Relaxed crystal structures

Cu2In2O5 (Pna21), relaxed in r2SCAN+U+rVV10:
{"group": "Pna2_1", "cell": {"a": 10.537, "b": 3.277, "c": 12.282}, "sites": [["Cu", "4a", 0.0087, 0.1622, 0], ["Cu", "4a", 0.2408, 0.3479, 0.1051], ["In", "4a", 0.0381, 0.2948, 0.718], ["In", "4a", 0.2119, 0.2923, 0.3876], ["O", "4a", 0.0717, 0.2073, 0.1502], ["O", "4a", 0.0777, 0.7795, 0.3588], ["O", "4a", 0.1244, 0.2053, 0.5523], ["O", "4a", 0.1722, 0.795, 0.7461], ["O", "4a", 0.178, 0.2994, 0.9548]]}

Cu(NO3)2 (Cmc21), relaxed in r2SCAN+U:
{"group": "Cmc2_1", "cell": {"a": 11.304, "b": 9.811, "c": 8.734}, "sites": [["Cu", "8b", 0.251, 0.1419, 0], ["N", "8b", 0.2422, 0.363, 0.1808], ["N", "4a", 0, 0.3318, 0.5016], ["N", "4a", 0, 0.1241, -0.0011], ["O", "8b", 0.2613, 0.2371, 0.2016], ["O", "8b", 0.2524, 0.4427, 0.2931], ["O", "8b", 0.2145, 0.4063, 0.0537], ["O", "8b", 0.4056, 0.2162, 0.9422], ["O", "8b", 0.0942, 0.0756, 0.0573], ["O", "4a", 0, 0.4145, 0.6042], ["O", "4a", 0, 0.2088, 0.8978]]}

Cu(NO3)2 (Cmc21), relaxed in r2SCAN+U+rVV10:
{"group": "Cmc2_1", "cell": {"a": 11.064, "b": 9.768, "c": 8.375}, "sites": [["Cu", "8b", 0.2483, 0.8753, 0], ["N", "8b", 0.2174, 0.1106, 0.1669], ["N", "4a", 0, 0.4105, 0.0058], ["N", "4a", 0, 0.8417, 1.0119], ["O", "8b", 0.237, 0.9859, 0.199], ["O", "8b", 0.2206, 0.1965, 0.2787], ["O", "8b", 0.1961, 0.1477, 0.0293], ["O", "8b", 0.4035, 0.9511, 0.9366], ["O", "8b", 0.0965, 0.7873, 0.0632], ["O", "4a", 0, 0.3407, 0.125], ["O", "4a", 0, 0.9393, 0.9212]]}
